Relaxed surfaces of CmNi (Cmcm)

Miller indices refer to the conventional cell with roughly a = 3.7 Å, b = 10.3 Å, c = 4.2 Å. A slab's termination, or an adsorbate's site, needn't be the most stable one. Unless it was free, the lattice is the bulk crystal's, which may come from another functional.

A (010) slab (Cm8Ni8), relaxed in r2SCAN:
16
Lattice="4.2073 0 0 0 7.4509 0 0 0 23.2411" pbc="T T F"
Cm 3.155 0.01 7.614
Cm 3.155 3.735 7.614
Ni 1.052 1.875 8.393
Ni 1.052 5.601 8.393
Ni 3.155 1.874 9.748
Ni 3.155 5.599 9.748
Cm 1.052 0.011 10.473
Cm 1.052 3.736 10.473
Cm 3.155 1.822 12.768
Cm 3.155 5.547 12.768
Ni 1.052 3.684 13.493
Ni 1.052 7.41 13.493
Ni 3.155 3.683 14.849
Ni 3.155 7.408 14.849
Cm 1.052 1.823 15.627
Cm 1.052 5.548 15.627

A (111) slab (Cm16Ni16), relaxed in r2SCAN:
32
Lattice="6.9111 0 0 0.2517 8.6611 0 0 0 24.2858" pbc="T T F"
Cm 3.953 2.954 7.783
Cm 0.624 7.285 7.783
Ni 1.691 1.215 7.961
Ni 5.272 5.546 7.961
Cm 0.506 3.726 8.433
Cm 4.087 8.057 8.433
Ni 6.161 1.133 8.633
Ni 2.831 5.463 8.633
Ni 2.683 3.468 10.208
Ni 6.265 7.799 10.208
Cm 1.392 0.923 10.539
Cm 4.974 5.253 10.539
Cm 4.909 1.723 11.069
Cm 1.579 6.053 11.069
Ni 0.352 3.456 11.248
Ni 3.933 7.787 11.248
Ni 0.147 1.658 13.038
Ni 3.729 5.989 13.038
Cm 2.501 3.392 13.217
Cm 6.083 7.722 13.217
Cm 6.018 4.192 13.747
Cm 2.688 8.522 13.747
Ni 4.727 1.646 14.078
Ni 1.397 5.977 14.078
Ni 1.25 3.982 15.653
Ni 4.831 8.312 15.653
Cm 6.905 1.388 15.853
Cm 3.575 5.719 15.853
Ni 5.72 3.899 16.325
Ni 2.39 8.229 16.325
Cm 3.457 2.16 16.503
Cm 7.038 6.491 16.503
